Relaxed point defects in Sr4Bi6O19 (I23)

Each is one defect in a periodic cell, named by the atoms that it adds and removes. Nearby atoms may have rearranged, and its site needn't be the most stable one. Unless it was free, the lattice is the bulk crystal's, which may come from another functional.

One Bi vacancy (Bi23O76Sr16, net moment 1 μB), relaxed in r2SCAN:
115
Lattice="9.717 9.717 0 0 -9.717 9.717 9.717 0 -9.717" pbc="T T T"
Sr 17.924 8.172 -8.342
Sr 11.04 1.059 -8.21
O 14.78 4.835 -8.246
O 9.719 2.681 -6.669
O 9.759 -2.808 -6.52
Sr 13.274 6.401 -6.391
O 9.738 -0.074 -6.217
Sr 15.971 3.487 -6.23
O 11.843 1.688 -4.969
Bi 9.758 1.577 -4.881
O 11.15 4.809 -4.948
O 18.043 4.805 -4.915
O 14.548 4.883 -4.914
O 11.847 -1.78 -4.81
Bi 9.755 -1.668 -4.768
Bi 6.517 0.045 -4.798
Bi 12.975 -0.048 -4.802
O 14.584 1.335 -4.845
O 14.634 8.357 -4.813
O 7.649 -1.714 -4.746
O 7.676 1.774 -4.737
O 9.721 -0.005 -3.466
Sr 13.188 3.464 -3.51
Sr 15.844 6.279 -3.461
Bi 9.752 4.813 -3.306
Bi 9.632 -4.963 -3.241
O 9.906 2.737 -3.162
O 9.886 -2.868 -3.069
O 16.318 -0.199 -2.803
O 3.062 0.081 -2.788
O 6.506 0.141 -2.7
O 12.84 0.065 -2.727
O 7.872 -4.795 -2.19
O 8.019 4.715 -2.165
O 11.466 4.935 -2.132
O 14.744 2.075 -1.765
O 4.701 -2.054 -1.744
O 14.428 -2.115 -1.709
Bi 4.751 0.029 -1.588
Bi 14.592 -0.025 -1.618
O 4.435 2.136 -1.561
O 10.762 -5.369 -1.4
Sr 8.497 1.315 -1.411
Sr 18.002 1.319 -1.43
O 14.534 4.865 -1.433
Sr 11.06 8.234 -1.423
Sr 11.174 -1.748 -0.991
O 9.861 -6.128 -0.613
O 6.891 6.467 -0.274
Bi 8.228 -4.68 -0.094
O 6.879 -3.075 -0.105
O 6.935 3.066 -0.072
O 12.561 3.111 -0.082
Bi 8.119 4.798 -0.067
O 7.087 -6.481 -0.039
Bi 4.836 -3.245 -0.023
O 3.364 -0.065 0.04
O 16.052 0.029 -0.048
O 6.146 0.081 -0.008
Bi 14.692 3.255 -0.047
O 9.744 3.415 -0.048
Bi 11.365 4.801 -0.027
O 9.725 6.187 -0.046
O 9.648 9.598 -0.01
Bi 14.521 -3.198 0.098
O 9.791 -0.032 0.06
O 13.294 0.036 0.054
Bi 4.891 3.301 0.07
O 12.462 6.562 0.076
O 9.561 -3.209 0.171
O 12.651 -2.91 0.672
O 11.994 -6.166 1.204
O 4.881 -4.868 1.358
Sr 8.325 -1.394 1.403
Sr 11.221 1.331 1.388
Bi 4.804 -0.029 1.621
Bi 14.725 0.019 1.626
O 4.913 -2.108 1.725
O 4.624 2.091 1.715
O 14.634 2.112 1.701
O 15.143 -2.028 1.778
O 11.763 -5.145 1.933
O 8.031 -4.908 2.026
O 8.026 4.914 2.026
O 11.468 4.772 2.094
O 6.542 0.106 2.73
O 6.702 -9.525 2.837
O 3.129 -0.163 2.815
O 12.978 -0.162 2.759
O 9.942 -2.836 3.056
O 9.657 2.726 3.071
Bi 9.74 -4.928 3.163
Bi 9.741 4.816 3.231
Sr 3.522 -3.459 3.448
O 9.757 -0.061 3.396
Sr 6.306 -6.238 3.46
O 7.658 -1.779 4.648
O 11.81 1.692 4.691
O 8.388 -4.923 4.78
Bi 9.761 -1.68 4.787
Bi 6.484 -0.055 4.821
Bi 12.986 -0.013 4.845
Bi 9.708 1.548 4.783
O 4.86 -8.302 4.888
O 1.404 -4.977 4.94
O 4.9 -4.852 4.88
O 11.861 -1.759 4.904
O 4.88 -1.444 4.858
O 7.617 1.67 4.859
Sr 3.487 -6.31 6.121
O 9.722 -0.077 6.165
Sr 6.273 -3.411 6.302
O 9.628 -2.818 6.521
O 9.679 2.645 6.513
O 4.574 -4.873 8.429
